Relaxed structures: I-4 ZnGa2Se4(100) on P63mc InN(10-10)

1 cell of ZnGa2Se4(100) on 3 of InN(10-10), with [010] along [0001]; the film is strained by +3.4% and −2.3% in the plane and +0.0% along its normal. The learned potential PET-MAD placed the film on the substrate, for up to three pairs of terminations. DFT then relaxed up to 6 Å on each side of the interface, with the rest of the substrate held and the rest of the film rigid, and the same atoms of each slab alone.

The interface (14 Ga, 48 In, 48 N, 28 Se and 7 Zn atoms), relaxed in r2SCAN+rVV10:
145
Lattice="0 5.723 0 -10.6212 0 0 0 0 57.6" pbc="T T F"
N -8.852 3.538 6.918
N -5.312 3.538 6.918
N -1.771 3.538 6.918
In -8.853 5.551 7.207
In -5.313 5.551 7.207
In -1.772 5.551 7.207
In -7.081 2.881 7.849
In -3.54 2.881 7.849
In 0 2.881 7.849
N -7.083 0.724 7.932
N -3.542 0.724 7.932
N -0.002 0.724 7.932
N -7.081 3.559 9.966
N -3.541 3.559 9.966
N -0.001 3.559 9.966
In -7.082 5.714 10.034
In -3.542 5.714 10.034
In -0.001 5.714 10.034
N -8.852 0.715 10.994
N -5.312 0.715 10.994
N -1.772 0.715 10.994
In -8.851 2.888 10.983
In -5.311 2.888 10.983
In -1.771 2.888 10.983
In -8.851 0.011 13.039
In -5.311 0.011 13.039
In -1.77 0.011 13.039
N -8.851 3.566 13.039
N -5.311 3.566 13.039
N -1.77 3.566 13.039
N -7.081 0.705 14.061
N -3.54 0.705 14.061
N 0 0.705 14.061
In -7.081 2.872 14.061
In -3.54 2.872 14.061
In 0 2.872 14.061
In -7.081 0.011 16.105
In -3.54 0.011 16.105
In 0 0.011 16.105
N -7.081 3.566 16.105
N -3.54 3.566 16.105
N 0 3.566 16.105
N -8.851 0.705 17.127
N -5.311 0.705 17.127
N -1.77 0.705 17.127
In -8.851 2.872 17.127
In -5.311 2.872 17.127
In -1.77 2.872 17.127
In -8.851 0.011 19.171
In -5.311 0.011 19.171
In -1.77 0.011 19.171
N -8.851 3.566 19.171
N -5.311 3.566 19.171
N -1.77 3.566 19.171
N -7.081 0.705 20.193
N -3.54 0.705 20.193
N 0 0.705 20.193
In -7.081 2.872 20.193
In -3.54 2.872 20.193
In 0 2.872 20.193
In -7.081 0.011 22.237
In -3.54 0.011 22.237
In 0 0.011 22.237
N -7.081 3.566 22.237
N -3.54 3.566 22.237
N 0 3.566 22.237
N -8.851 0.705 23.259
N -5.311 0.705 23.259
N -1.77 0.705 23.259
In -8.851 2.872 23.259
In -5.311 2.872 23.259
In -1.77 2.872 23.259
In -8.865 0.021 25.306
In -5.302 0.014 25.295
In -1.778 0.025 25.321
N -8.82 3.573 25.304
N -5.305 3.575 25.294
N -1.794 3.576 25.299
N -7.067 0.708 26.285
N -0.008 0.705 26.322
In -10.615 2.864 26.252
In -7.05 2.865 26.319
In -3.562 2.878 26.315
N -3.565 0.713 26.356
In -7.168 0.003 28.318
N -10.609 3.605 28.28
In -10.617 0.041 28.448
In -3.499 0.033 28.422
N -6.985 3.575 28.378
N -3.56 3.601 28.392
In -1.736 2.756 29.099
In -8.813 2.787 29.204
N -8.83 0.728 29.339
N -5.395 0.725 29.392
N -1.778 0.725 29.401
In -5.271 2.946 29.522
Se -5.514 0.04 31.144
Se -9.483 4.172 31.315
Ga -4.966 2.465 32.21
Ga -7.626 5.233 32.294
Zn -9.985 2.666 33.043
Se -3.501 1.102 33.737
Se -6.33 3.831 33.818
Se -1.172 4.001 33.901
Se -8.732 0.959 33.997
Zn -4.947 5.381 35.159
Ga -2.388 2.492 35.322
Ga -10.326 5.363 35.289
Se -8.878 3.888 36.544
Se -6.374 1.134 36.573
Se -1.084 1.006 36.717
Se -3.603 3.992 36.738
Zn -10.278 2.51 38.022
Ga -4.99 2.502 38.017
Ga -7.633 5.364 38.008
Se -3.566 1.035 39.311
Se -1.091 4.015 39.345
Se -6.388 3.874 39.444
Se -8.876 1.097 39.48
Ga -2.323 2.503 40.774
Ga -10.301 5.363 40.782
Zn -4.967 5.372 40.788
Se -6.401 1.153 42.111
Se -8.876 3.896 42.076
Se -1.078 1.013 42.21
Se -3.565 3.959 42.245
Ga -4.99 2.502 43.548
Ga -7.633 5.364 43.539
Zn -10.278 2.51 43.553
Se -3.566 1.035 44.842
Se -1.091 4.015 44.876
Se -8.892 1.092 45.011
Se -6.384 3.869 44.979
Ga -2.308 2.488 46.3
Ga -10.32 5.349 46.328
Zn -4.927 5.37 46.306
Se -6.417 1.023 47.675
Se -8.849 3.991 47.657
Se -1.096 1.006 47.764
Se -3.537 3.95 47.803
Zn -9.846 2.163 48.838
Ga -5.425 2.84 48.759
Ga -7.71 5.395 49.366
Se -6.245 3.955 50.588
Se -9.058 1.018 50.687

The strained slab of I-4 ZnGa2Se4(100) alone (14 Ga, 28 Se and 7 Zn atoms), relaxed in r2SCAN+rVV10:
49
Lattice="0 5.723 0 -10.6212 0 0 0 0 33.6" pbc="T T F"
Se -9.044 3.998 6.901
Se -6.237 1.063 6.997
Ga -7.7 5.346 8.222
Zn -9.839 2.857 8.748
Ga -5.415 2.173 8.828
Se -3.527 1.06 9.779
Se -1.094 4.019 9.813
Se -8.847 1.025 9.929
Se -6.4 3.995 9.911
Ga -2.302 2.531 11.271
Ga -10.323 5.396 11.257
Zn -4.904 5.361 11.288
Se -6.378 1.146 12.589
Se -8.893 3.918 12.559
Se -1.088 1.019 12.706
Se -3.545 3.966 12.755
Zn -10.276 2.515 14.035
Ga -4.988 2.506 14.029
Ga -7.631 5.369 14.021
Se -3.564 1.04 15.323
Se -1.089 4.019 15.358
Se -8.874 1.102 15.492
Se -6.386 3.879 15.457
Ga -2.321 2.507 16.786
Ga -10.299 5.368 16.795
Zn -4.965 5.376 16.8
Se -6.399 1.158 18.123
Se -8.874 3.901 18.089
Se -1.076 1.017 18.222
Se -3.563 3.963 18.258
Zn -10.276 2.515 19.566
Ga -4.988 2.506 19.561
Ga -7.631 5.369 19.552
Se -3.564 1.04 20.855
Se -1.089 4.019 20.889
Se -8.89 1.096 21.023
Se -6.382 3.874 20.992
Ga -2.306 2.493 22.313
Ga -10.318 5.353 22.341
Zn -4.925 5.374 22.319
Se -6.415 1.027 23.687
Se -8.847 3.995 23.669
Se -1.094 1.011 23.777
Se -3.535 3.954 23.815
Ga -5.423 2.845 24.772
Zn -9.844 2.167 24.851
Ga -7.708 5.4 25.379
Se -6.243 3.96 26.6
Se -9.056 1.022 26.699
